Relaxed crystal structures

Rb4Co3O8 (P-4), relaxed in r2SCAN+U:
{"group": "P-4", "cell": {"a": 5.943, "c": 7.418}, "sites": [["Co", "1a", 0, 0, 0], ["Co", "2g", 0, 0.5, 0.2315], ["Rb", "1b", 0, 0, 0.5], ["Rb", "1c", 0.5, 0.5, 0], ["Rb", "2g", 0, 0.5, 0.7174], ["O", "4h", 0.1114, 0.2589, 0.1057], ["O", "4h", 0.2165, 0.6191, 0.3485]]}

RbCoO2 (C2/c), relaxed in r2SCAN+U:
{"group": "C2/c", "cell": {"a": 5.924, "b": 11.696, "c": 8.097, "beta": 95.52}, "sites": [["Rb", "8f", 0.7352, 0.4141, 0.928], ["Co", "8f", 0.7542, 0.8012, 0.1466], ["O", "4e", 0, 0.873, 0.25], ["O", "4e", 0, 0.3115, 0.25], ["O", "8f", 0.7227, 0.8535, 0.9236]]}

RbCoO2 (Pbca), relaxed in r2SCAN+U:
{"group": "Pbca", "cell": {"a": 5.632, "b": 11.137, "c": 16.623}, "sites": [["Rb", "8c", 0.7528, 0.0186, 0.0635], ["Rb", "8c", 0.8078, 0.2622, 0.1871], ["Co", "8c", 0.2443, 0.0032, 0.1852], ["Co", "8c", 0.2853, 0.2535, 0.0634], ["O", "8c", 0.5906, 0.2842, 0.019], ["O", "8c", 0.1785, 0.4059, 0.1023], ["O", "8c", 0.0514, 0.4853, 0.2755], ["O", "8c", 0.3264, 0.161, 0.1511]]}
